Relaxed surfaces of Zr4CN (I41md)

Miller indices refer to the conventional cell with roughly a = 7.8 Å, c = 6.7 Å. A slab's termination, or an adsorbate's site, needn't be the most stable one. Unless it was free, the lattice is the bulk crystal's, which may come from another functional.

A (211) slab (8 C, 8 N and 32 Zr atoms), relaxed in r2SCAN with the first 18 atoms held:
48
Lattice="6.4066 0 0 -1.1311 10.1657 0 0 0 27.1641" pbc="T T F"
Zr 4.139 7.424 11.547
Zr 1.949 2.109 11.695
N 0.874 9.986 11.846
Zr 0.97 7.732 11.962
Zr 5.153 2.391 12.139
C 0.591 3.74 12.586
Zr 2.415 5.049 13.071
Zr -0.923 9.908 13.213
C 5.553 7.617 13.353
Zr 5.584 5.295 13.525
Zr 3.411 0.014 13.639
N 5.208 1.285 14.148
Zr 0.622 2.6 14.616
Zr 3.708 7.45 14.764
N 3.763 5.162 14.915
Zr 3.86 2.908 15.031
Zr 0.504 7.733 15.208
C 2.349 9.081 15.655
Zr 4.158 9.785 7.635
N 0.479 0.79 8.166
Zr 2.439 1.659 8.487
Zr 5.304 6.683 8.597
Zr 5.624 2.453 8.965
N 5.393 4.617 8.955
Zr 2.248 7.316 9.158
C 4.13 8.544 9.423
Zr -0.383 9.763 10.017
C 3.784 2.253 10.214
Zr 3.655 4.534 10.183
Zr 2.741 10.102 10.532
Zr 0.483 4.857 10.591
N 2.282 6.134 11.045
Zr 5.307 0.207 16.109
Zr 1.956 5.058 16.269
C 2.013 2.758 16.48
Zr 2.127 0.468 16.733
Zr 5.141 5.386 16.68
N 0.6 6.617 17.219
Zr 2.451 7.891 17.617
Zr 0.127 2.641 17.789
N 0.143 0.38 18.028
Zr -0.734 8.272 18.044
Zr 3.39 3.152 18.256
C 5.246 4.297 18.747
Zr 0.642 5.508 19.093
Zr 4.835 0.153 19.21
C 3.883 8.224 19.343
Zr 4.03 6.062 19.622

A (312) slab (12 C, 12 N and 48 Zr atoms), relaxed in r2SCAN with the first 24 atoms held:
72
Lattice="6.4066 0 0 0.6273 15.808 0 0 0 26.0719" pbc="T T F"
Zr 0.835 10.82 11.448
Zr 3.708 2.874 11.473
Zr 4.039 11.169 11.813
Zr 0.504 3.237 11.854
C 2.349 4.647 12.031
C 0.904 8.599 12.031
N 3.763 0.659 12.065
N 5.835 12.515 12.065
Zr 4.174 6.025 12.252
Zr 1.249 13.895 12.27
Zr 4.487 14.278 12.617
Zr 0.936 6.355 12.65
Zr 1.966 0.848 13.422
Zr 5.466 8.71 13.447
Zr 5.17 1.196 13.787
Zr 2.263 9.073 13.828
N 0.56 2.542 14.039
N 5.522 6.494 14.039
C 4.108 10.483 14.005
C 2.663 14.435 14.005
Zr 2.38 3.923 14.244
Zr 5.932 11.861 14.226
Zr 5.619 4.306 14.591
Zr 2.694 12.19 14.624
Zr 0.705 6.826 7.64
Zr 4.198 14.803 7.626
Zr 4.069 7.478 8.013
Zr 1.178 15.442 7.98
N 2.28 0.888 8.099
C 5.882 8.76 8.069
C 4.3 12.768 8.245
N 0.773 4.826 8.319
Zr 4.13 2.072 8.418
Zr 1.28 9.992 8.378
Zr 0.991 2.672 8.707
Zr 4.5 10.514 8.753
Zr 5.459 4.995 9.548
Zr 2.563 12.855 9.592
Zr 2.293 5.332 9.844
Zr 5.777 13.205 9.885
C 5.563 2.761 10.014
C 1.179 14.625 10.03
N 4.054 6.711 10.084
N 2.662 10.636 10.063
Zr 2.423 0.205 10.329
Zr 5.927 8.073 10.337
Zr 2.731 8.465 10.634
Zr 5.582 0.537 10.668
Zr 3.725 6.665 15.404
Zr 0.814 14.527 15.429
Zr 0.501 7.022 15.721
Zr 3.998 14.891 15.75
C 5.264 0.489 16.002
C 3.767 4.46 16.02
N 2.355 8.36 16.022
N 0.86 12.333 16.039
Zr 0.648 1.89 16.182
Zr 4.138 9.774 16.219
Zr 3.847 2.207 16.509
Zr 0.984 10.134 16.484
Zr 1.912 4.52 17.349
Zr 5.446 12.488 17.318
Zr 5.154 5.121 17.698
Zr 2.283 13.017 17.651
N 2.113 2.31 17.783
C 5.661 10.289 17.794
C 0.598 6.326 17.965
N 4.083 14.22 17.999
Zr 2.376 7.604 18.065
Zr 5.856 15.474 18.078
Zr 2.214 0.347 18.414
Zr 5.73 8.222 18.449

A (411) slab (12 C, 12 N and 48 Zr atoms), relaxed in r2SCAN with the first 28 atoms held:
72
Lattice="10.2285 0 0 -3.6972 10.8399 0 0 0 25.5674" pbc="T T F"
N 6.223 2.93 10.787
Zr 8.474 2.75 10.856
Zr 1.78 8.516 11.106
C 2.171 1.788 11.222
Zr -1.098 5.855 11.339
Zr 6.101 0.822 11.59
C 8.387 0.605 11.673
Zr 0.47 0.339 11.774
Zr 4.016 6.12 12.035
N 0.716 10.22 12.139
Zr 1.072 3.529 12.241
Zr 4.651 9.269 12.502
N 6.931 9.037 12.59
Zr -1.046 8.857 12.659
Zr 6.186 3.783 12.909
C 2.88 7.895 13.025
Zr 3.307 1.122 13.142
Zr 6.81 6.928 13.393
C -1.133 6.712 13.476
Zr 1.178 6.446 13.577
Zr 8.422 1.387 13.838
N 5.121 5.487 13.942
Zr 1.78 9.636 14.044
Zr -1.172 4.536 14.304
N 1.109 4.303 14.393
Zr 3.359 4.124 14.461
Zr -3.334 9.89 14.712
C 7.285 3.162 14.828
Zr 6.753 7.191 7.675
Zr 1.692 9.536 7.93
Zr 3.948 4.481 7.96
Zr -2.559 10.085 8.05
C -0.409 9.816 8.114
Zr -1.22 4.671 8.541
N 5.787 8.852 8.532
Zr 6.154 2.129 8.825
N 1.775 7.684 8.954
Zr -0.534 7.798 8.988
Zr 4.06 7.479 9.08
Zr 1.144 2.371 9.35
C 7.942 6.42 9.38
C 2.204 10.829 9.508
Zr 4.63 10.55 9.591
Zr 1.651 5.564 9.716
C 3.946 5.373 9.883
Zr 6.241 5.073 9.999
Zr 3.441 0.062 10.122
N -0.003 4.05 10.242
Zr 6.899 8.229 10.494
Zr 3.904 3.226 10.76
Zr 3.999 7.228 14.926
Zr 1.001 2.178 15.1
C 3.309 1.969 15.279
Zr 5.627 1.66 15.444
Zr -1.191 7.567 15.659
N 9.53 0.804 15.791
Zr 6.217 4.948 15.831
Zr -0.443 10.644 16.068
Zr 4.018 10.202 16.328
N 1.787 10.302 16.276
Zr 0.979 5.006 16.527
Zr 8.507 2.606 16.646
C -2.242 9.374 16.668
Zr 1.649 8.18 16.936
Zr 6.213 7.951 17.054
C 3.868 8.015 17.161
Zr 3.093 2.674 17.289
N -0.033 6.677 17.327
Zr 0.45 0.22 17.522
Zr 4.076 5.902 17.749
N 6.206 5.968 17.898
Zr -1.912 5.799 17.997

A (321) slab (10 C, 10 N and 40 Zr atoms), relaxed in r2SCAN with the first 23 atoms held:
60
Lattice="6.4066 0 0 2.3858 15.301 0 0 0 25.0066" pbc="T T F"
Zr 0.936 2.957 10.582
Zr 5.78 10.35 10.68
C 0.904 5.266 10.879
Zr 2.38 0.098 11.11
Zr 7.242 7.54 11.201
C 7.625 11.581 11.389
Zr 5.619 0.317 11.579
Zr 4.039 7.72 11.673
N 5.522 2.548 11.917
Zr 3.043 12.767 12.126
Zr 5.466 4.82 12.228
N 5.835 8.863 12.426
Zr 6.211 12.916 12.621
Zr 2.263 5.008 12.719
C 6.18 15.225 12.918
Zr 7.656 10.057 13.149
Zr 3.725 2.198 13.24
C 4.108 6.239 13.428
Zr 4.487 10.276 13.618
Zr 0.522 2.378 13.712
N 4.391 12.507 13.956
Zr 5.932 7.425 14.165
Zr 4.335 14.78 14.267
Zr 2.405 3.154 7.713
Zr 6.263 11.033 7.686
N 5.988 13.102 7.97
Zr 1.25 7.898 8.119
Zr 5.915 15.223 8.058
N 3.948 4.168 8.535
Zr 4.589 8.33 8.638
Zr 0.488 0.451 8.736
C 4.467 10.559 8.76
Zr 5.967 5.257 9.011
C 2.38 1.61 9.242
Zr 4.263 12.818 9.202
Zr 2.751 5.679 9.573
Zr 7.469 13.094 9.71
N 2.646 7.932 9.815
Zr 4.283 2.667 10.031
Zr 2.527 10.202 10.055
N 2.908 14.242 10.363
N 2.373 3.488 14.504
Zr 2.818 7.484 14.782
Zr 7.444 15.054 14.797
Zr 4.252 4.65 15.096
C 2.763 9.809 15.093
C 6.038 10.038 15.182
Zr 2.673 12.132 15.269
C 0.557 0.86 15.575
Zr 1.048 4.973 15.631
Zr 5.872 12.376 15.693
N 7.243 7.14 16.026
Zr 2.41 2.002 16.107
N 7.725 13.479 16.344
Zr 7.485 9.201 16.488
Zr 4.386 9.675 16.609
Zr 5.802 2.462 16.804
C 5.7 4.617 16.877
Zr 5.376 6.725 17.128
Zr 2.922 14.539 17.071

A (314) slab (16 C, 16 N and 64 Zr atoms), relaxed in r2SCAN with the first 36 atoms held:
96
Lattice="6.4066 0 0 2.8896 22.5644 0 0 0 25.9603" pbc="T T F"
N 1.199 0.826 11.006
C 5.816 12.121 10.957
Zr 4.457 10.319 11.413
Zr 9.088 21.624 11.369
Zr 7.661 10.828 11.546
Zr 5.885 22.112 11.497
C 4.371 3.478 11.648
N 2.643 14.748 11.697
Zr 5.75 7.407 11.805
Zr 4.026 18.67 11.838
Zr 7.195 19.178 11.933
Zr 2.581 7.896 11.971
C 1.168 6.118 12.34
N 5.847 17.387 12.389
Zr 6.216 4.316 12.796
Zr 4.44 15.62 12.752
Zr 3.013 4.825 12.929
Zr 7.644 16.109 12.88
C 2.613 20.039 13.031
N 4.402 8.744 13.08
Zr 1.102 1.404 13.188
Zr 5.785 12.666 13.221
Zr 2.546 13.174 13.316
Zr 4.34 1.893 13.354
C 2.926 0.114 13.723
N 7.605 11.384 13.771
Zr 6.199 9.617 14.135
Zr 4.457 20.877 14.179
Zr 2.995 10.106 14.263
Zr 7.661 21.386 14.312
C 4.371 14.036 14.414
N 6.16 2.741 14.463
Zr 1.137 6.663 14.603
Zr 5.75 17.965 14.57
Zr 4.305 7.171 14.698
Zr 2.581 18.454 14.737
Zr 3.869 2.764 7.873
Zr 2.144 14.016 7.892
N 7.335 10.295 8.027
Zr 5.336 14.618 8.039
C 5.604 21.57 7.981
C 5.751 1.628 8.134
Zr 0.664 3.375 8.073
N 4.018 12.849 8.181
Zr 1.251 0.374 8.742
Zr 2.727 11.05 8.67
Zr 5.881 11.631 8.696
Zr 7.422 22.333 8.738
N 2.608 4.208 8.934
C 7.228 15.496 8.855
Zr 4.041 8.088 9.221
Zr 7.192 8.638 9.234
Zr 8.666 19.365 9.171
Zr 5.444 19.909 9.303
C 4.015 18.121 9.543
N 5.826 6.842 9.606
Zr 4.48 5.018 9.917
Zr 2.716 16.273 9.965
Zr 1.282 5.607 10.094
Zr 5.924 16.877 10.153
C 2.611 9.459 10.266
N 7.281 20.736 10.325
Zr 5.747 2.11 10.493
Zr 3.959 13.414 10.459
Zr 2.506 2.613 10.585
Zr 7.192 13.886 10.603
N 2.935 5.398 15.133
C 7.563 16.709 15.079
Zr 1.574 3.615 15.491
Zr 6.269 14.892 15.508
Zr 4.776 4.107 15.604
Zr 3.065 15.415 15.629
C 6.124 8.042 15.779
N 4.399 19.32 15.821
Zr 2.875 0.606 15.988
Zr 7.467 11.925 15.962
Zr 6.019 1.206 16.155
Zr 4.319 12.505 16.179
C 2.946 10.7 16.525
N 7.626 21.925 16.585
Zr 1.583 8.901 16.795
Zr 6.232 20.185 16.775
Zr 4.74 9.384 16.924
Zr 3.01 20.663 16.886
C 1.487 2.019 17.197
N 6.185 13.33 17.242
Zr 2.868 5.88 17.306
Zr 7.516 17.186 17.29
Zr 5.998 6.453 17.376
Zr 4.198 17.742 17.361
C 4.685 4.661 17.901
N 2.959 15.966 17.933
Zr 8.057 14.254 18.038
Zr 3.352 2.894 18.087
Zr 6.591 3.528 18.246
Zr 4.873 14.8 18.18

A (323) slab (14 C, 14 N and 56 Zr atoms), relaxed in r2SCAN with the first 31 atoms held:
84
Lattice="10.2285 0 0 -0.7085 12.6356 0 0 0 26.1999" pbc="T T F"
N -0.4 8.064 11.208
Zr 3.026 12.218 11.341
Zr 3.649 5.479 11.413
C 0.74 12.125 11.554
Zr 8.764 6.133 11.699
Zr 8.657 12.011 11.814
C 2.55 3.532 11.941
Zr 5.893 7.656 12.14
Zr 6.528 0.9 12.215
N 3.613 7.557 12.368
Zr 1.414 1.582 12.513
Zr 1.362 7.48 12.544
N 4.714 11.599 12.755
Zr 8.848 3.117 12.888
Zr 8.764 9.014 12.96
C 6.563 3.024 13.101
Zr 3.649 9.668 13.246
Zr 4.252 2.91 13.361
C 7.664 7.067 13.487
Zr 0.779 11.192 13.687
Zr 1.414 4.435 13.761
N 8.727 11.092 13.915
Zr 6.528 5.117 14.06
Zr 6.476 11.015 14.091
N 0.308 2.499 14.302
Zr 3.734 6.652 14.435
Zr 3.649 12.549 14.506
C 1.449 6.559 14.647
Zr 9.472 0.568 14.793
Zr 9.366 6.446 14.908
C 2.55 10.602 15.034
Zr -0.067 9.584 7.703
Zr 0.576 2.928 7.8
Zr 5.93 9.534 7.946
N 7.996 9.772 7.901
N 9.927 1.065 8.332
Zr 2.935 5.17 8.448
C 0.704 5.093 8.466
Zr 2.912 10.998 8.472
Zr 8.126 11.828 8.632
Zr 8.759 4.96 8.812
C 1.805 9.134 8.801
N 3.68 0.492 9.25
Zr 5.868 0.516 9.151
Zr 5.783 6.394 9.277
Zr 1.443 0.348 9.441
Zr 0.688 7.183 9.457
N 4.664 4.521 9.623
Zr 8.178 8.663 9.817
C 5.856 8.564 9.901
Zr 8.825 1.983 9.959
Zr 3.584 2.61 10.08
Zr 3.55 8.435 10.212
C 7.683 0.004 10.362
Zr 0.825 4.143 10.64
Zr 0.705 10.023 10.69
N 8.71 4.056 10.836
Zr 6.435 3.905 10.943
Zr 5.803 10.685 10.956
Zr 6.642 2.141 15.274
N 4.358 1.959 15.43
Zr 6.57 7.971 15.391
Zr 2.038 1.879 15.591
Zr 1.491 8.59 15.666
N 5.412 6.044 15.91
Zr 8.816 10.266 15.984
Zr 9.56 3.424 16.115
Zr 4.28 4.068 16.23
C 6.539 10.113 16.213
Zr 4.33 10.086 16.363
C 8.405 1.519 16.629
Zr 1.413 5.62 16.725
Zr 1.393 11.421 16.851
Zr 7.227 5.344 17.044
N 9.382 5.524 17.038
Zr 6.583 12.238 16.981
N 0.204 9.487 17.195
Zr 4.362 1.075 17.436
Zr 4.286 6.868 17.562
C 2.217 0.916 17.738
Zr 9.514 7.676 17.675
Zr -0.028 0.918 17.798
C 3.236 5.065 17.93
Zr 2.334 3.108 18.44

A (332) slab (14 C, 14 N and 56 Zr atoms), relaxed in r2SCAN with the first 36 atoms held:
84
Lattice="10.914 0 0 0 11.453 0 0 0 24.9654" pbc="T T F"
Zr 6.558 1.72 10.731
Zr 1.112 1.759 10.698
Zr 1.627 7.447 10.731
Zr 7.074 7.486 10.698
N 0 3.715 10.903
C 5.457 3.767 10.875
N 8.185 9.442 10.903
C 2.728 9.494 10.875
Zr 3.84 0.043 11.054
Zr 9.813 5.721 11.068
Zr 4.345 5.769 11.054
Zr 9.287 11.447 11.068
Zr 1.617 4.535 12.298
Zr 7.084 4.496 12.331
Zr 1.101 10.222 12.331
Zr 6.569 10.261 12.298
C 0 0.816 12.474
N 5.457 0.764 12.502
N 2.728 6.491 12.502
C 8.185 6.543 12.474
Zr 4.356 2.77 12.668
Zr 9.802 2.818 12.653
Zr 3.83 8.496 12.668
Zr 9.297 8.545 12.653
Zr 1.627 1.545 13.93
Zr 7.074 1.584 13.897
Zr 1.112 7.31 13.897
Zr 6.558 7.271 13.93
N 8.185 3.54 14.101
C 2.728 3.592 14.073
N 0 9.266 14.101
C 5.457 9.318 14.073
Zr 9.287 5.545 14.267
Zr 3.84 5.594 14.252
Zr 4.345 11.32 14.252
Zr 9.813 11.272 14.267
Zr 7.126 2.032 7.603
Zr 1.06 7.758 7.603
Zr 1.585 1.969 7.658
Zr 6.601 7.696 7.658
C 2.698 3.835 7.843
Zr 3.865 5.63 7.832
C 5.488 9.561 7.843
Zr 4.321 11.357 7.832
N 8.142 3.807 7.93
Zr 9.255 5.632 7.886
N 0.043 9.534 7.93
Zr 9.845 11.358 7.886
C 8.207 0.991 9.148
C 10.892 6.717 9.148
N 2.755 0.976 9.205
Zr 1.141 4.72 9.197
Zr 6.571 4.772 9.152
N 5.43 6.702 9.205
Zr 7.045 10.447 9.197
Zr 1.615 10.498 9.152
Zr 3.976 2.872 9.398
Zr 9.455 2.911 9.391
Zr 4.209 8.598 9.398
Zr 9.644 8.638 9.391
Zr 1.257 4.399 15.59
Zr 6.705 4.431 15.564
Zr 6.929 10.126 15.59
Zr 1.48 10.158 15.564
N 2.69 0.588 15.803
C 8.164 0.617 15.798
Zr 3.83 2.549 15.827
Zr 9.325 2.588 15.775
C 0.021 6.344 15.798
N 5.495 6.315 15.803
Zr 4.355 8.276 15.827
Zr 9.774 8.314 15.775
Zr 1.073 1.685 17.121
Zr 6.577 1.682 17.11
N 10.891 3.448 17.094
C 5.393 3.532 17.085
Zr 1.609 7.409 17.11
Zr 7.112 7.412 17.121
N 8.209 9.174 17.094
C 2.792 9.258 17.085
Zr 9.808 5.263 17.321
Zr 9.292 10.99 17.321
Zr 4.354 5.366 17.36
Zr 3.831 11.092 17.36
